Relaxed structures from a DFT study of an adlayer of SiF on Ni-terminated δ-Ni2Si(100) (axes b < a < c)

They can include metastable forms and reference structures, such as a clean host or a free molecule. Learned potentials proposed many of the starting structures, and made any amorphous part.

A slab (FNi48Si25), relaxed in rev-vdW-DF2 with the first 32 atoms held:
74
Lattice="10.2355 0 0 -0.551 10.2207 0 0 0 25" pbc="T T F"
Ni 0.311 1.679 6
Ni 7.85 4.234 6
Ni 5.154 6.789 6
Ni 2.457 9.344 6
Ni 4.737 0.949 6.646
Ni 2.041 3.504 6.646
Ni 9.58 6.059 6.646
Ni 6.883 8.614 6.646
Si 9.008 0.055 6.872
Si 6.311 2.61 6.872
Si 3.615 5.165 6.872
Si 0.918 7.72 6.872
Si 2.542 1.332 7.232
Si -0.155 3.887 7.232
Si 7.384 6.443 7.232
Si 4.687 8.998 7.232
Ni 8.507 2.226 7.459
Ni 5.81 4.782 7.459
Ni 3.114 7.337 7.459
Ni 0.417 9.892 7.459
Ni 6.777 0.401 8.104
Ni 4.081 2.956 8.104
Ni 1.384 5.511 8.104
Ni 8.923 8.067 8.104
Ni 0.762 2.154 8.508
Ni 8.3 4.709 8.508
Ni 5.604 7.264 8.508
Ni 2.907 9.819 8.508
Ni 9.268 0.329 9.154
Ni 6.571 2.884 9.154
Ni 3.874 5.439 9.154
Ni 1.178 7.994 9.154
Si 4.997 1.219 9.346
Si 2.297 3.775 9.302
Si 9.835 6.333 9.346
Si 7.143 8.889 9.341
Si 8.734 2.462 9.788
Si 6.037 5.02 9.79
Si 3.34 7.576 9.79
Si 0.64 10.132 9.788
Ni 2.774 1.578 9.927
Ni 0.078 4.132 9.927
Ni 7.615 6.69 9.926
Ni 4.923 9.241 9.926
Ni 7.2 0.838 10.541
Ni 4.507 3.384 10.538
Ni 1.789 5.96 10.538
Ni 9.336 8.513 10.541
Ni 7.884 4.274 11.037
Ni 2.495 9.38 11.037
Ni 0.348 1.718 11.059
Ni 5.175 6.812 11.056
Ni 2.021 3.484 11.522
Ni 4.717 0.929 11.575
Ni 9.561 6.038 11.575
Ni 6.854 8.584 11.567
Si 3.604 5.154 12.127
Si 2.535 1.288 12.25
Ni 8.478 2.194 12.224
Si -0.199 3.878 12.25
Ni 0.387 9.861 12.224
Si 6.243 2.515 12.279
Ni 5.805 4.726 12.255
Si 7.359 6.419 12.253
Ni 3.058 7.328 12.255
Si 0.827 7.647 12.279
Si 4.665 8.972 12.253
Si 8.385 10.2 12.268
Ni 6.74 0.343 12.903
Ni 4.002 2.93 12.919
Ni 1.362 5.431 12.919
Ni 8.867 8.027 12.903
Si 2.334 3.814 14.053
F 1.669 3.112 15.348

A slab (FNi48Si25), relaxed in rev-vdW-DF2 with the first 32 atoms held:
74
Lattice="10.2355 0 0 -0.551 10.2207 0 0 0 25" pbc="T T F"
Ni 0.311 1.679 6
Ni 7.85 4.234 6
Ni 5.154 6.789 6
Ni 2.457 9.344 6
Ni 4.737 0.949 6.646
Ni 2.041 3.504 6.646
Ni 9.58 6.059 6.646
Ni 6.883 8.614 6.646
Si 9.008 0.055 6.872
Si 6.311 2.61 6.872
Si 3.615 5.165 6.872
Si 0.918 7.72 6.872
Si 2.542 1.332 7.232
Si -0.155 3.887 7.232
Si 7.384 6.443 7.232
Si 4.687 8.998 7.232
Ni 8.507 2.226 7.459
Ni 5.81 4.782 7.459
Ni 3.114 7.337 7.459
Ni 0.417 9.892 7.459
Ni 6.777 0.401 8.104
Ni 4.081 2.956 8.104
Ni 1.384 5.511 8.104
Ni 8.923 8.067 8.104
Ni 0.762 2.154 8.508
Ni 8.3 4.709 8.508
Ni 5.604 7.264 8.508
Ni 2.907 9.819 8.508
Ni 9.268 0.329 9.154
Ni 6.571 2.884 9.154
Ni 3.874 5.439 9.154
Ni 1.178 7.994 9.154
Si 2.296 3.78 9.328
Si 7.145 8.884 9.328
Si 5.003 1.229 9.377
Si 9.837 6.331 9.475
Si 8.75 2.453 9.774
Si 6.023 5.037 9.774
Si 3.34 7.582 9.79
Si 0.65 10.132 9.79
Ni 2.784 1.59 9.927
Ni 4.932 9.253 9.927
Ni 0.085 4.127 9.987
Ni 7.611 6.695 9.987
Ni 1.776 5.974 10.547
Ni 9.364 8.483 10.547
Ni 7.22 0.879 10.566
Ni 4.535 3.424 10.566
Ni 7.87 4.255 10.86
Ni 2.521 9.412 11.021
Ni 0.32 1.701 11.068
Ni 5.176 6.799 11.068
Ni 4.714 0.924 11.615
Ni 2.093 3.49 11.554
Ni 6.866 8.666 11.554
Ni 9.454 5.927 11.775
Ni 3.051 7.343 12.213
Ni 0.426 9.83 12.213
Si 8.977 0.052 12.26
Si 2.518 1.326 12.261
Ni 8.45 2.279 12.291
Si -0.019 3.763 12.332
Ni 5.866 4.727 12.291
Si 3.614 5.134 12.26
Si 7.253 6.572 12.332
Si 0.797 7.592 12.305
Si 4.682 8.974 12.261
Si 6.188 2.479 12.439
Ni 6.765 0.345 12.947
Ni 4.026 2.941 12.947
Ni 1.415 5.455 12.91
Ni 8.864 8.094 12.91
Si 7.939 4.328 13.229
F 8.116 4.514 14.826

A slab (FNi48Si25), relaxed in rev-vdW-DF2 with the first 32 atoms held:
74
Lattice="10.2355 0 0 -0.551 10.2207 0 0 0 25" pbc="T T F"
Ni 0.311 1.679 6
Ni 7.85 4.234 6
Ni 5.154 6.789 6
Ni 2.457 9.344 6
Ni 4.737 0.949 6.646
Ni 2.041 3.504 6.646
Ni 9.58 6.059 6.646
Ni 6.883 8.614 6.646
Si 9.008 0.055 6.872
Si 6.311 2.61 6.872
Si 3.615 5.165 6.872
Si 0.918 7.72 6.872
Si 2.542 1.332 7.232
Si -0.155 3.887 7.232
Si 7.384 6.443 7.232
Si 4.687 8.998 7.232
Ni 8.507 2.226 7.459
Ni 5.81 4.782 7.459
Ni 3.114 7.337 7.459
Ni 0.417 9.892 7.459
Ni 6.777 0.401 8.104
Ni 4.081 2.956 8.104
Ni 1.384 5.511 8.104
Ni 8.923 8.067 8.104
Ni 0.762 2.154 8.508
Ni 8.3 4.709 8.508
Ni 5.604 7.264 8.508
Ni 2.907 9.819 8.508
Ni 9.268 0.329 9.154
Ni 6.571 2.884 9.154
Ni 3.874 5.439 9.154
Ni 1.178 7.994 9.154
Si 7.119 8.863 9.282
Si 4.982 1.23 9.375
Si 2.304 3.781 9.378
Si 9.847 6.319 9.375
Si 8.756 2.497 9.737
Si 0.674 10.155 9.737
Si 6.056 5.004 9.81
Si 3.323 7.594 9.81
Ni 7.625 6.672 9.939
Ni 4.903 9.25 9.939
Ni 2.788 1.588 9.971
Ni 0.087 4.147 9.971
Ni 7.136 0.958 10.533
Ni 4.491 3.405 10.546
Ni 1.81 5.946 10.546
Ni 9.46 8.455 10.533
Ni 0.368 1.739 10.998
Ni 7.933 4.133 11.137
Ni 5.145 6.78 11.051
Ni 2.352 9.422 11.137
Si 8.966 0.01 11.52
Ni 6.807 8.534 11.497
Ni 4.766 0.899 11.637
Ni 2.036 3.499 11.62
Ni 9.529 6.085 11.637
Ni 5.812 4.707 12.22
Ni 3.039 7.335 12.22
Si 2.532 1.322 12.313
Si -0.165 3.877 12.313
Si 3.569 5.117 12.302
Si 7.352 6.424 12.278
Si 4.671 8.965 12.278
Si 6.354 2.471 12.355
Si 0.777 7.755 12.355
Ni 8.632 2.047 12.51
Ni 0.231 10.007 12.51
Ni 6.971 0.24 12.943
Ni 4.096 2.915 12.901
Ni 1.342 5.524 12.901
Ni 8.751 8.251 12.943
Si 9.073 0.123 13.973
F 9.394 0.462 15.519

A slab (FNi48Si25), relaxed in rev-vdW-DF2 with the first 32 atoms held:
74
Lattice="10.2355 0 0 -0.551 10.2207 0 0 0 25" pbc="T T F"
Ni 0.311 1.679 6
Ni 7.85 4.234 6
Ni 5.154 6.789 6
Ni 2.457 9.344 6
Ni 4.737 0.949 6.646
Ni 2.041 3.504 6.646
Ni 9.58 6.059 6.646
Ni 6.883 8.614 6.646
Si 9.008 0.055 6.872
Si 6.311 2.61 6.872
Si 3.615 5.165 6.872
Si 0.918 7.72 6.872
Si 2.542 1.332 7.232
Si -0.155 3.887 7.232
Si 7.384 6.443 7.232
Si 4.687 8.998 7.232
Ni 8.507 2.226 7.459
Ni 5.81 4.782 7.459
Ni 3.114 7.337 7.459
Ni 0.417 9.892 7.459
Ni 6.777 0.401 8.104
Ni 4.081 2.956 8.104
Ni 1.384 5.511 8.104
Ni 8.923 8.067 8.104
Ni 0.762 2.154 8.508
Ni 8.3 4.709 8.508
Ni 5.604 7.264 8.508
Ni 2.907 9.819 8.508
Ni 9.268 0.329 9.154
Ni 6.571 2.884 9.154
Ni 3.874 5.439 9.154
Ni 1.178 7.994 9.154
Si 2.276 3.753 9.281
Si 5.005 1.208 9.376
Si 9.825 6.34 9.375
Si 7.146 8.892 9.378
Si 6.067 5.044 9.739
Si 3.363 7.607 9.737
Si 8.716 2.484 9.81
Si 0.663 10.115 9.809
Ni 2.782 1.561 9.939
Ni 0.061 4.14 9.939
Ni 7.631 6.699 9.97
Ni 4.929 9.257 9.973
Ni 7.203 0.836 10.545
Ni 4.618 3.343 10.532
Ni 1.744 6.069 10.534
Ni 9.333 8.517 10.546
Ni 5.211 6.848 10.998
Ni 0.302 1.669 11.05
Ni 7.748 4.311 11.136
Ni 2.539 9.244 11.136
Ni 1.964 3.423 11.496
Si 3.572 5.119 11.519
Ni 4.686 0.974 11.638
Ni 9.609 6.009 11.637
Ni 6.878 8.609 11.619
Ni 8.433 2.225 12.219
Ni 0.419 9.818 12.22
Si 8.962 0.007 12.301
Si 2.51 1.314 12.278
Si -0.169 3.854 12.279
Si 7.374 6.431 12.312
Si 4.678 8.986 12.315
Si 6.17 2.643 12.357
Si 0.96 7.582 12.352
Ni 5.626 4.894 12.505
Ni 3.238 7.157 12.507
Ni 6.736 0.413 12.902
Ni 3.907 3.142 12.941
Ni 1.582 5.348 12.943
Ni 8.938 8.025 12.901
Si 3.689 5.239 13.969
F 4.015 5.574 15.515

A slab (F4Ni48Si28), relaxed in rev-vdW-DF2 with the first 32 atoms held:
80
Lattice="10.2355 0 0 -0.551 10.2207 0 0 0 25" pbc="T T F"
Ni 0.311 1.679 6
Ni 7.85 4.234 6
Ni 5.154 6.789 6
Ni 2.457 9.344 6
Ni 4.737 0.949 6.646
Ni 2.041 3.504 6.646
Ni 9.58 6.059 6.646
Ni 6.883 8.614 6.646
Si 9.008 0.055 6.872
Si 6.311 2.61 6.872
Si 3.615 5.165 6.872
Si 0.918 7.72 6.872
Si 2.542 1.332 7.232
Si -0.155 3.887 7.232
Si 7.384 6.443 7.232
Si 4.687 8.998 7.232
Ni 8.507 2.226 7.459
Ni 5.81 4.782 7.459
Ni 3.114 7.337 7.459
Ni 0.417 9.892 7.459
Ni 6.777 0.401 8.104
Ni 4.081 2.956 8.104
Ni 1.384 5.511 8.104
Ni 8.923 8.067 8.104
Ni 0.762 2.154 8.508
Ni 8.3 4.709 8.508
Ni 5.604 7.264 8.508
Ni 2.907 9.819 8.508
Ni 9.268 0.329 9.154
Ni 6.571 2.884 9.154
Ni 3.874 5.439 9.154
Ni 1.178 7.994 9.154
Si 4.988 1.213 9.322
Si 2.287 3.787 9.326
Si 7.152 8.875 9.326
Si 9.843 6.337 9.389
Si 8.764 2.493 9.712
Si 6.063 5.053 9.712
Si 3.354 7.572 9.799
Si 0.639 10.145 9.799
Ni 2.783 1.594 9.925
Ni 4.936 9.253 9.925
Ni 0.076 4.137 9.968
Ni 7.621 6.687 9.969
Ni 1.785 5.972 10.539
Ni 9.361 8.492 10.539
Ni 7.322 0.842 10.575
Ni 4.492 3.524 10.575
Ni 7.819 4.202 11.04
Ni 2.482 9.371 11.033
Ni 0.196 1.703 11.122
Ni 5.184 6.676 11.122
Ni 4.673 0.881 11.572
Ni 2.053 3.476 11.556
Ni 9.518 5.995 11.627
Ni 6.854 8.625 11.557
Si 6.255 2.55 11.712
Si 8.958 0.013 12.245
Si 2.449 1.325 12.231
Si 3.575 5.113 12.245
Ni 3.057 7.316 12.237
Si 4.685 8.904 12.232
Ni 0.4 9.834 12.237
Si -0.112 3.82 12.282
Si 7.314 6.481 12.283
Si 0.814 7.61 12.309
Ni 5.859 4.71 12.649
Ni 8.433 2.271 12.65
Ni 1.372 5.449 12.899
Ni 8.862 8.052 12.899
Ni 6.706 0.359 12.971
Ni 4.042 2.883 12.971
Si 7.736 4.114 13.72
Si 4.9 1.121 14.035
Si 7.27 1.807 14.594
Si 5.458 3.524 14.593
F 8.511 4.931 14.882
F 4.142 0.32 15.209
F 7.937 1.454 16.013
F 5.072 4.17 16.013

A slab (F4Ni48Si28), relaxed in rev-vdW-DF2 with the first 32 atoms held:
80
Lattice="10.2355 0 0 -0.551 10.2207 0 0 0 25" pbc="T T F"
Ni 0.311 1.679 6
Ni 7.85 4.234 6
Ni 5.154 6.789 6
Ni 2.457 9.344 6
Ni 4.737 0.949 6.646
Ni 2.041 3.504 6.646
Ni 9.58 6.059 6.646
Ni 6.883 8.614 6.646
Si 9.008 0.055 6.872
Si 6.311 2.61 6.872
Si 3.615 5.165 6.872
Si 0.918 7.72 6.872
Si 2.542 1.332 7.232
Si -0.155 3.887 7.232
Si 7.384 6.443 7.232
Si 4.687 8.998 7.232
Ni 8.507 2.226 7.459
Ni 5.81 4.782 7.459
Ni 3.114 7.337 7.459
Ni 0.417 9.892 7.459
Ni 6.777 0.401 8.104
Ni 4.081 2.956 8.104
Ni 1.384 5.511 8.104
Ni 8.923 8.067 8.104
Ni 0.762 2.154 8.508
Ni 8.3 4.709 8.508
Ni 5.604 7.264 8.508
Ni 2.907 9.819 8.508
Ni 9.268 0.329 9.154
Ni 6.571 2.884 9.154
Ni 3.874 5.439 9.154
Ni 1.178 7.994 9.154
Si 4.992 1.217 9.338
Si 2.304 3.76 9.345
Si 9.827 6.32 9.31
Si 7.125 8.891 9.345
Si 3.369 7.592 9.742
Si 0.658 10.161 9.742
Si 8.743 2.477 9.787
Si 6.048 5.031 9.787
Ni 0.091 4.141 9.936
Ni 7.624 6.701 9.936
Ni 2.78 1.582 9.975
Ni 4.924 9.248 9.975
Ni 7.193 0.858 10.542
Ni 4.514 3.396 10.542
Ni 1.888 5.923 10.543
Ni 9.307 8.592 10.542
Ni 2.474 9.362 11.013
Ni 0.335 1.664 11.061
Ni 7.884 4.27 11.062
Ni 5.137 6.811 11.061
Ni 4.683 0.891 11.577
Ni 2.029 3.511 11.593
Ni 9.55 6.027 11.561
Ni 6.891 8.602 11.593
Si 0.897 7.698 11.695
Si 6.289 2.586 12.138
Si 8.954 0.012 12.203
Si 3.575 5.109 12.203
Si 2.462 1.331 12.312
Ni 8.493 2.208 12.274
Si -0.141 3.842 12.262
Ni 5.793 4.766 12.274
Si 7.338 6.453 12.262
Si 4.691 8.917 12.312
Ni 3.054 7.329 12.395
Ni 0.413 9.833 12.395
Ni 6.706 0.376 12.918
Ni 4.06 2.884 12.918
Ni 1.343 5.531 12.986
Ni 8.945 8.027 12.984
Si 4.997 1.222 14.031
Si 9.819 6.312 14.07
Si 2.085 7.215 14.417
Si 0.351 8.856 14.415
F 4.264 0.449 15.249
F 9.081 5.533 15.27
F 2.847 6.855 15.788
F -0.049 9.596 15.787

A slab (F4Ni48Si28), relaxed in rev-vdW-DF2 with the first 32 atoms held:
80
Lattice="10.2355 0 0 -0.551 10.2207 0 0 0 25" pbc="T T F"
Ni 0.311 1.679 6
Ni 7.85 4.234 6
Ni 5.154 6.789 6
Ni 2.457 9.344 6
Ni 4.737 0.949 6.646
Ni 2.041 3.504 6.646
Ni 9.58 6.059 6.646
Ni 6.883 8.614 6.646
Si 9.008 0.055 6.872
Si 6.311 2.61 6.872
Si 3.615 5.165 6.872
Si 0.918 7.72 6.872
Si 2.542 1.332 7.232
Si -0.155 3.887 7.232
Si 7.384 6.443 7.232
Si 4.687 8.998 7.232
Ni 8.507 2.226 7.459
Ni 5.81 4.782 7.459
Ni 3.114 7.337 7.459
Ni 0.417 9.892 7.459
Ni 6.777 0.401 8.104
Ni 4.081 2.956 8.104
Ni 1.384 5.511 8.104
Ni 8.923 8.067 8.104
Ni 0.762 2.154 8.508
Ni 8.3 4.709 8.508
Ni 5.604 7.264 8.508
Ni 2.907 9.819 8.508
Ni 9.268 0.329 9.154
Ni 6.571 2.884 9.154
Ni 3.874 5.439 9.154
Ni 1.178 7.994 9.154
Si 4.991 1.217 9.295
Si 2.295 3.772 9.294
Si 9.834 6.327 9.294
Si 7.137 8.883 9.294
Si 8.74 2.472 9.768
Si 6.043 5.027 9.767
Si 3.347 7.583 9.767
Si 0.65 10.138 9.767
Ni 2.78 1.583 9.916
Ni 0.083 4.138 9.917
Ni 7.622 6.694 9.916
Ni 4.926 9.249 9.917
Ni 7.201 0.848 10.571
Ni 4.505 3.404 10.571
Ni 1.807 5.958 10.57
Ni 9.346 8.514 10.57
Ni 0.331 1.699 11.059
Ni 7.869 4.254 11.06
Ni 5.173 6.809 11.06
Ni 2.476 9.365 11.06
Ni 4.726 0.936 11.532
Ni 2.029 3.491 11.532
Ni 9.567 6.046 11.531
Ni 6.871 8.602 11.532
Si 8.995 0.04 12.013
Si 6.298 2.595 12.014
Si 3.601 5.151 12.011
Si 0.904 7.706 12.009
Si 2.505 1.293 12.202
Si -0.192 3.848 12.203
Si 7.346 6.403 12.202
Si 4.65 8.958 12.203
Ni 8.483 2.2 12.319
Ni 5.785 4.755 12.319
Ni 3.089 7.311 12.318
Ni 0.393 9.866 12.319
Ni 6.702 0.321 12.99
Ni 4.006 2.877 12.99
Ni 1.309 5.432 12.989
Ni 8.848 7.987 12.989
Si 5.038 1.266 14.085
Si 2.342 3.822 14.084
Si 9.882 6.378 14.085
Si 7.185 8.932 14.085
F 4.351 0.54 15.348
F 1.654 3.096 15.348
F 9.194 5.653 15.349
F 6.499 8.207 15.35

A slab (F4Ni48Si28), relaxed in rev-vdW-DF2 with the first 32 atoms held:
80
Lattice="10.2355 0 0 -0.551 10.2207 0 0 0 25" pbc="T T F"
Ni 0.311 1.679 6
Ni 7.85 4.234 6
Ni 5.154 6.789 6
Ni 2.457 9.344 6
Ni 4.737 0.949 6.646
Ni 2.041 3.504 6.646
Ni 9.58 6.059 6.646
Ni 6.883 8.614 6.646
Si 9.008 0.055 6.872
Si 6.311 2.61 6.872
Si 3.615 5.165 6.872
Si 0.918 7.72 6.872
Si 2.542 1.332 7.232
Si -0.155 3.887 7.232
Si 7.384 6.443 7.232
Si 4.687 8.998 7.232
Ni 8.507 2.226 7.459
Ni 5.81 4.782 7.459
Ni 3.114 7.337 7.459
Ni 0.417 9.892 7.459
Ni 6.777 0.401 8.104
Ni 4.081 2.956 8.104
Ni 1.384 5.511 8.104
Ni 8.923 8.067 8.104
Ni 0.762 2.154 8.508
Ni 8.3 4.709 8.508
Ni 5.604 7.264 8.508
Ni 2.907 9.819 8.508
Ni 9.268 0.329 9.154
Ni 6.571 2.884 9.154
Ni 3.874 5.439 9.154
Ni 1.178 7.994 9.154
Si 2.307 3.76 9.348
Si 9.831 6.318 9.317
Si 7.124 8.894 9.32
Si 4.987 1.219 9.377
Si 3.372 7.59 9.741
Si 0.655 10.162 9.74
Si 8.738 2.481 9.784
Si 6.043 5.027 9.791
Ni 0.093 4.148 9.938
Ni 7.628 6.703 9.909
Ni 2.776 1.582 9.982
Ni 4.93 9.244 9.982
Ni 7.169 0.872 10.539
Ni 4.519 3.389 10.542
Ni 1.9 5.918 10.551
Ni 9.296 8.576 10.573
Ni 7.905 4.29 11.041
Ni 2.485 9.373 10.991
Ni 0.338 1.69 11.051
Ni 5.124 6.81 11.079
Ni 4.704 0.917 11.623
Ni 2.023 3.499 11.595
Ni 9.567 6.057 11.597
Ni 6.868 8.571 11.582
Si 0.936 7.714 11.666
Si 8.982 0.093 12.019
Ni 5.808 4.732 12.247
Si 3.588 5.103 12.217
Si 7.343 6.401 12.197
Si 2.502 1.308 12.334
Ni 8.452 2.252 12.258
Si 6.217 2.525 12.322
Si -0.137 3.845 12.259
Si 4.616 8.985 12.317
Ni 3.064 7.327 12.415
Ni 0.403 9.84 12.362
Ni 6.776 0.327 12.926
Ni 4.03 2.935 12.914
Ni 1.365 5.51 12.994
Ni 8.876 8.037 13.058
Si 9.84 6.301 14.061
Si 7.09 8.882 14.051
Si 2.055 7.227 14.413
Si 0.346 8.909 14.386
F 9.088 5.559 15.273
F 6.392 8.08 15.26
F 2.762 6.896 15.822
F -0.024 9.632 15.781

A slab (F6Ni48Si30), relaxed in rev-vdW-DF2 with the first 32 atoms held:
84
Lattice="10.2355 0 0 -0.551 10.2207 0 0 0 25" pbc="T T F"
Ni 0.311 1.679 6
Ni 7.85 4.234 6
Ni 5.154 6.789 6
Ni 2.457 9.344 6
Ni 4.737 0.949 6.646
Ni 2.041 3.504 6.646
Ni 9.58 6.059 6.646
Ni 6.883 8.614 6.646
Si 9.008 0.055 6.872
Si 6.311 2.61 6.872
Si 3.615 5.165 6.872
Si 0.918 7.72 6.872
Si 2.542 1.332 7.232
Si -0.155 3.887 7.232
Si 7.384 6.443 7.232
Si 4.687 8.998 7.232
Ni 8.507 2.226 7.459
Ni 5.81 4.782 7.459
Ni 3.114 7.337 7.459
Ni 0.417 9.892 7.459
Ni 6.777 0.401 8.104
Ni 4.081 2.956 8.104
Ni 1.384 5.511 8.104
Ni 8.923 8.067 8.104
Ni 0.762 2.154 8.508
Ni 8.3 4.709 8.508
Ni 5.604 7.264 8.508
Ni 2.907 9.819 8.508
Ni 9.268 0.329 9.154
Ni 6.571 2.884 9.154
Ni 3.874 5.439 9.154
Ni 1.178 7.994 9.154
Si 2.289 3.766 9.349
Si 7.131 8.877 9.349
Si 4.984 1.209 9.352
Si 9.826 6.319 9.352
Si 8.773 2.489 9.744
Si 6.058 5.062 9.744
Si 3.38 7.599 9.744
Si 0.665 10.172 9.744
Ni 2.785 1.596 9.983
Ni 0.095 4.144 9.983
Ni 7.627 6.706 9.983
Ni 4.937 9.255 9.983
Ni 7.274 0.829 10.54
Ni 4.481 3.475 10.54
Ni 1.88 5.939 10.54
Ni 9.324 8.585 10.54
Ni 7.875 4.261 11.005
Ni 2.482 9.371 11.005
Ni 0.301 1.668 11.072
Ni 5.143 6.778 11.072
Ni 4.679 0.887 11.626
Ni 2.049 3.513 11.624
Ni 9.521 5.997 11.626
Ni 6.891 8.623 11.624
Si 6.285 2.582 11.706
Si 0.892 7.693 11.706
Si 8.989 0.034 12.156
Si 3.595 5.145 12.156
Si 2.475 1.357 12.332
Si -0.127 3.822 12.332
Si 7.317 6.467 12.332
Si 4.715 8.933 12.332
Ni 8.458 2.245 12.384
Ni 5.831 4.734 12.384
Ni 3.065 7.355 12.385
Ni 0.438 9.844 12.385
Ni 6.763 0.433 12.994
Ni 4.113 2.944 12.994
Ni 1.37 5.543 12.993
Ni 8.955 8.054 12.993
Si 4.983 1.208 14.064
Si 9.825 6.318 14.063
Si 7.492 2.121 14.415
Si 5.76 3.763 14.415
Si 2.099 7.231 14.415
Si 0.366 8.873 14.415
F 4.225 0.407 15.242
F 9.065 5.516 15.239
F 8.268 1.769 15.778
F 5.367 4.518 15.778
F 2.873 6.879 15.778
F -0.028 9.627 15.778

A slab (F6Ni48Si30), relaxed in rev-vdW-DF2 with the first 32 atoms held:
84
Lattice="10.2355 0 0 -0.551 10.2207 0 0 0 25" pbc="T T F"
Ni 0.311 1.679 6
Ni 7.85 4.234 6
Ni 5.154 6.789 6
Ni 2.457 9.344 6
Ni 4.737 0.949 6.646
Ni 2.041 3.504 6.646
Ni 9.58 6.059 6.646
Ni 6.883 8.614 6.646
Si 9.008 0.055 6.872
Si 6.311 2.61 6.872
Si 3.615 5.165 6.872
Si 0.918 7.72 6.872
Si 2.542 1.332 7.232
Si -0.155 3.887 7.232
Si 7.384 6.443 7.232
Si 4.687 8.998 7.232
Ni 8.507 2.226 7.459
Ni 5.81 4.782 7.459
Ni 3.114 7.337 7.459
Ni 0.417 9.892 7.459
Ni 6.777 0.401 8.104
Ni 4.081 2.956 8.104
Ni 1.384 5.511 8.104
Ni 8.923 8.067 8.104
Ni 0.762 2.154 8.508
Ni 8.3 4.709 8.508
Ni 5.604 7.264 8.508
Ni 2.907 9.819 8.508
Ni 9.268 0.329 9.154
Ni 6.571 2.884 9.154
Ni 3.874 5.439 9.154
Ni 1.178 7.994 9.154
Si 4.989 1.214 9.318
Si 2.298 3.767 9.316
Si 9.828 6.322 9.326
Si 7.131 8.885 9.317
Si 3.373 7.593 9.732
Si 0.659 10.165 9.732
Si 8.745 2.485 9.768
Si 6.055 5.034 9.768
Ni 2.782 1.595 9.948
Ni 0.094 4.153 9.927
Ni 7.636 6.706 9.927
Ni 4.937 9.251 9.948
Ni 7.193 0.858 10.579
Ni 4.515 3.396 10.579
Ni 1.866 5.931 10.575
Ni 9.316 8.57 10.575
Ni 2.489 9.377 10.984
Ni 0.34 1.69 11.052
Ni 7.903 4.29 11.053
Ni 5.163 6.819 11.053
Ni 4.71 0.92 11.574
Ni 2.027 3.502 11.594
Ni 9.604 6.084 11.642
Ni 6.882 8.6 11.594
Si 0.951 7.755 11.669
Si 8.999 0.084 11.979
Si 6.304 2.602 11.999
Si 3.644 5.157 11.98
Si 2.5 1.28 12.25
Si -0.177 3.86 12.209
Si 7.359 6.419 12.209
Ni 8.485 2.23 12.301
Ni 5.814 4.76 12.302
Si 4.638 8.952 12.251
Ni 3.078 7.323 12.387
Ni 0.405 9.856 12.386
Ni 6.707 0.351 13.002
Ni 4.036 2.883 13.003
Ni 1.402 5.461 13.089
Ni 8.873 8.082 13.088
Si 5.023 1.249 14.093
Si 2.331 3.712 14.075
Si 9.841 6.335 14.06
Si 7.08 8.917 14.077
Si 2.129 7.248 14.404
Si 0.381 8.905 14.403
F 4.257 0.441 15.265
F 1.552 2.961 15.266
F 9.119 5.573 15.278
F 6.373 8.101 15.269
F 2.832 6.931 15.819
F 0.029 9.59 15.818

A slab (F6Ni48Si30), relaxed in rev-vdW-DF2 with the first 32 atoms held:
84
Lattice="10.2355 0 0 -0.551 10.2207 0 0 0 25" pbc="T T F"
Ni 0.311 1.679 6
Ni 7.85 4.234 6
Ni 5.154 6.789 6
Ni 2.457 9.344 6
Ni 4.737 0.949 6.646
Ni 2.041 3.504 6.646
Ni 9.58 6.059 6.646
Ni 6.883 8.614 6.646
Si 9.008 0.055 6.872
Si 6.311 2.61 6.872
Si 3.615 5.165 6.872
Si 0.918 7.72 6.872
Si 2.542 1.332 7.232
Si -0.155 3.887 7.232
Si 7.384 6.443 7.232
Si 4.687 8.998 7.232
Ni 8.507 2.226 7.459
Ni 5.81 4.782 7.459
Ni 3.114 7.337 7.459
Ni 0.417 9.892 7.459
Ni 6.777 0.401 8.104
Ni 4.081 2.956 8.104
Ni 1.384 5.511 8.104
Ni 8.923 8.067 8.104
Ni 0.762 2.154 8.508
Ni 8.3 4.709 8.508
Ni 5.604 7.264 8.508
Ni 2.907 9.819 8.508
Ni 9.268 0.329 9.154
Ni 6.571 2.884 9.154
Ni 3.874 5.439 9.154
Ni 1.178 7.994 9.154
Si 4.985 1.215 9.346
Si 9.817 6.301 9.304
Si 7.13 8.884 9.333
Si 2.291 3.764 9.363
Si 3.379 7.607 9.726
Si 0.672 10.171 9.722
Si 8.781 2.477 9.753
Si 6.035 5.071 9.758
Ni 2.796 1.601 9.986
Ni 0.097 4.139 9.994
Ni 7.616 6.712 9.953
Ni 4.944 9.261 9.961
Ni 7.271 0.815 10.588
Ni 4.466 3.489 10.563
Ni 1.925 5.904 10.566
Ni 9.28 8.58 10.578
Ni 7.867 4.267 10.986
Ni 2.51 9.409 10.995
Ni 0.367 1.627 11.104
Ni 5.043 6.785 11.142
Si 0.903 7.682 11.495
Ni 4.742 0.931 11.642
Ni 9.508 6.017 11.594
Si 6.31 2.633 11.682
Ni 2.054 3.526 11.652
Ni 6.86 8.6 11.651
Si 9.082 0.06 12.036
Si 2.494 1.345 12.315
Si -0.126 3.826 12.333
Si 3.544 5.195 12.272
Si 7.306 6.401 12.252
Si 4.626 8.948 12.259
Ni 8.48 2.232 12.356
Ni 5.79 4.744 12.406
Ni 0.51 9.719 12.447
Ni 2.924 7.432 12.501
Ni 4.099 2.957 13.02
Ni 1.309 5.592 13.015
Ni 6.788 0.381 13.096
Ni 8.923 8.043 13.077
Si 9.637 6.149 13.974
Si 1.114 7.942 13.98
Si 4.986 1.241 14.083
Si 7.105 8.812 14.051
Si 7.563 2.156 14.391
Si 5.783 3.757 14.421
F 8.876 5.372 15.162
F 6.337 8.021 15.22
F 4.295 0.456 15.302
F 1.472 8.429 15.47
F 8.338 1.834 15.765
F 5.412 4.463 15.817
